Relaxed surfaces of Ti10Sn3Sb3 (P-62m)

Miller indices refer to the conventional cell with roughly a = 8.0 Å, c = 5.3 Å. A slab's termination, or an adsorbate's site, needn't be the most stable one. Unless it was free, the lattice is the bulk crystal's, which may come from another functional.

A (10-12) slab (15 Sb, 15 Sn and 50 Ti atoms), relaxed in PBEsol:
80
Lattice="7.9659 0 0 0 14.802 0 0 0 26.653" pbc="T T F"
Sn 6.485 2.376 7.242
Sb 5.468 9.702 7.285
Ti 0.035 4.612 7.984
Ti 4.023 12.001 7.953
Sn 3.057 14.657 7.961
Sb 0.935 7.246 8.059
Ti 5.894 0.065 8.538
Ti 6.033 7.374 8.548
Ti 0.558 1.055 8.583
Ti 3.424 8.431 8.595
Ti 3.959 2.4 8.709
Ti 7.941 9.831 8.695
Sb 5.493 4.747 9.054
Sn 6.509 12.25 9.068
Ti 2.987 5.795 9.191
Ti 1.059 13.227 9.18
Sn 2.397 10.786 9.741
Sb 1.581 3.395 9.801
Ti 5.035 9.992 10.207
Ti 6.944 2.564 10.279
Ti 4.031 13.092 10.316
Ti 7.922 5.687 10.375
Ti 2.017 0.848 10.805
Sb 4.832 0.967 10.883
Ti 1.964 8.271 10.858
Sn 7.101 8.357 10.88
Ti 3.999 3.616 11.198
Ti 4.801 6.897 11.178
Ti 7.953 11.003 11.176
Ti 7.157 14.351 11.222
Sn 2.386 5.804 11.878
Sb 1.601 13.189 11.855
Sb 5.556 11.874 12.315
Sn 6.377 4.487 12.362
Ti 0.929 3.482 12.734
Ti 3.042 10.847 12.681
Ti 7.953 6.722 12.922
Ti 3.984 14.113 12.884
Sn 3.088 1.941 13.326
Ti 5.983 1.941 13.326
Sb 0.863 9.342 13.326
Ti 5.908 9.342 13.326
Ti 7.953 11.962 13.731
Ti 3.984 4.571 13.769
Ti 0.929 0.4 13.919
Ti 3.042 7.837 13.972
Sb 5.556 6.811 14.338
Sn 6.377 14.197 14.291
Sb 1.601 5.496 14.798
Sn 2.386 12.88 14.775
Ti 7.157 4.333 15.431
Ti 3.999 0.266 15.455
Ti 7.953 7.681 15.477
Ti 4.801 11.787 15.475
Sb 4.832 2.916 15.77
Ti 2.017 3.034 15.848
Sn 7.101 10.328 15.773
Ti 1.964 10.413 15.795
Ti 4.031 5.592 16.337
Ti 7.922 12.997 16.278
Ti 6.944 1.318 16.374
Ti 5.035 8.692 16.446
Sb 1.581 0.488 16.852
Sn 2.397 7.899 16.912
Ti 1.059 5.457 17.473
Ti 2.987 12.89 17.462
Sn 6.509 6.435 17.585
Sb 5.493 13.937 17.599
Ti 3.959 1.482 17.944
Ti 7.941 8.853 17.958
Ti 0.558 2.827 18.07
Ti 5.894 3.817 18.115
Ti 3.424 10.253 18.058
Ti 6.033 11.31 18.105
Sb 0.935 11.438 18.594
Sn 3.057 4.027 18.692
Ti 4.023 6.683 18.7
Ti 0.035 14.073 18.669
Sn 6.485 1.506 19.411
Sb 5.468 8.982 19.368

A (0001) slab (6 Sb, 6 Sn and 20 Ti atoms), relaxed in PBEsol with the first 16 atoms held:
32
Lattice="7.9659 0 0 -3.983 6.8987 0 0 0 24.0761" pbc="T T F"
Sn 3.079 0 10.03
Ti 5.953 0 10.03
Ti 1.006 1.743 10.03
Sn -1.539 2.666 10.03
Sn 2.444 4.232 10.03
Ti -2.977 5.156 10.03
Ti 3.983 2.3 11.366
Ti 0 4.599 11.366
Ti 1.906 0 12.71
Sb 4.841 0 12.71
Ti -0.953 1.651 12.71
Sb 1.562 2.706 12.71
Sb -2.421 4.192 12.71
Ti 3.03 5.248 12.71
Ti 3.983 2.3 14.055
Ti 0 4.599 14.055
Sb 4.808 0 7.256
Sb 1.579 2.735 7.256
Sb -2.404 4.164 7.256
Ti 1.639 0 7.668
Ti -0.82 1.42 7.668
Ti 3.163 5.479 7.668
Ti 3.983 2.3 8.593
Ti 0 4.599 8.593
Ti 6.098 0 15.117
Ti 0.934 1.617 15.117
Ti -3.049 5.281 15.117
Sn 3.131 0 15.575
Sn -1.566 2.712 15.575
Sn 2.417 4.187 15.575
Ti 3.983 2.3 16.629
Ti 0 4.599 16.629

A (10-10) slab (6 Sb, 6 Sn and 20 Ti atoms), relaxed in PBEsol:
32
Lattice="5.3603 0 0 0 7.9659 0 0 0 27.0111" pbc="T T F"
Sb 2.68 6.292 7.249
Sn 0 1.462 7.37
Ti 1.289 3.916 7.827
Ti 4.071 3.916 7.827
Ti 0 6.836 8.231
Ti 2.68 0.64 8.822
Ti 2.68 6.001 10.037
Ti 0 2.028 10.119
Sb 2.68 3.1 10.067
Sn 0 4.914 10.089
Ti 0 7.217 11.55
Ti 2.68 1.101 11.853
Ti 1.367 4.067 12.363
Ti 3.994 4.067 12.363
Sb 2.68 6.526 12.685
Sn 0 1.684 12.83
Sn 0 5.667 14.181
Sb 2.68 2.543 14.326
Ti 1.367 0.084 14.648
Ti 3.994 0.084 14.648
Ti 2.68 5.084 15.158
Ti 0 3.234 15.461
Sn 0 0.932 16.922
Ti 0 6.011 16.892
Sb 2.68 7.083 16.944
Ti 2.68 2.018 16.974
Ti 2.68 4.623 18.189
Ti 0 2.853 18.78
Ti 1.289 7.899 19.184
Ti 4.071 7.899 19.184
Sn 0 5.445 19.641
Sb 2.68 2.31 19.762

A (11-22) slab (15 Sb, 15 Sn and 50 Ti atoms), relaxed in PBEsol with the first 22 atoms held:
80
Lattice="9.6015 0 0 0 13.7974 0 0 0 24.8342" pbc="T T F"
Ti 5.591 5.248 10.786
Sn 0.75 6.899 10.813
Ti 5.591 8.549 10.786
Sb 4.089 0 11.797
Ti 8.767 1.743 11.88
Ti 8.767 12.054 11.88
Sb 3.504 4.192 12.19
Sb 3.504 9.605 12.19
Ti 5.551 2.3 12.434
Ti 0.746 4.599 12.426
Ti 3.219 6.899 12.382
Ti 7.967 6.899 12.418
Ti 0.746 9.198 12.426
Ti 5.551 11.498 12.434
Sn 7.574 4.232 12.682
Sn 7.574 9.565 12.682
Sn 7.047 0 13.037
Ti 2.287 1.651 13.01
Ti 2.287 12.147 13.01
Sb 0.784 6.899 14.021
Ti 5.462 5.156 14.104
Ti 5.462 8.642 14.104
Sb 0.859 0 7.332
Sb 0.448 4.208 7.55
Sb 0.448 9.59 7.55
Ti 6.023 1.78 7.737
Ti 6.023 12.017 7.737
Ti 2.405 2.259 7.964
Sn 4.514 4.204 7.963
Ti 7.326 4.405 8.007
Ti 7.326 9.392 8.007
Sn 4.514 9.593 7.963
Ti 2.405 11.538 7.964
Ti 0.24 6.899 8.185
Sn 4.032 0 8.332
Ti 8.817 1.773 8.635
Ti 8.817 12.024 8.635
Ti 4.49 6.899 8.857
Sb 7.287 6.899 9.312
Ti 2.447 5.115 9.62
Ti 2.447 8.682 9.62
Ti 1.71 0 10.138
Ti 6.504 0 10.059
Ti 4.035 2.255 10.111
Sb 6.79 2.755 10.099
Sb 6.79 11.043 10.099
Ti 4.035 11.542 10.111
Ti 8.847 4.644 10.157
Ti 8.847 9.154 10.157
Sn 1.266 2.668 10.455
Sn 1.266 11.129 10.455
Sb 0.21 2.698 14.401
Sb 0.21 11.1 14.401
Ti 9.519 0 14.673
Ti 7.049 2.255 14.739
Ti 2.252 4.631 14.699
Ti 2.252 9.167 14.699
Ti 7.049 11.543 14.739
Ti 4.737 0 14.817
Sn 4.26 2.701 14.782
Sn 4.26 11.097 14.782
Ti 8.666 5.156 15.272
Ti 8.666 8.641 15.272
Sn 3.794 6.899 15.5
Ti 6.553 6.899 16.042
Ti 2.199 1.69 16.201
Ti 2.199 12.107 16.201
Sb 7.234 0 16.524
Ti 1.242 6.899 16.673
Ti 3.804 4.451 16.841
Ti 3.804 9.346 16.841
Ti 8.704 2.367 16.881
Sb 6.58 4.194 16.88
Sb 6.58 9.603 16.88
Ti 8.704 11.43 16.881
Ti 5.119 1.65 17.088
Ti 5.119 12.148 17.088
Sn 1.117 4.188 17.35
Sn 1.117 9.609 17.35
Sn 0.535 0 17.606
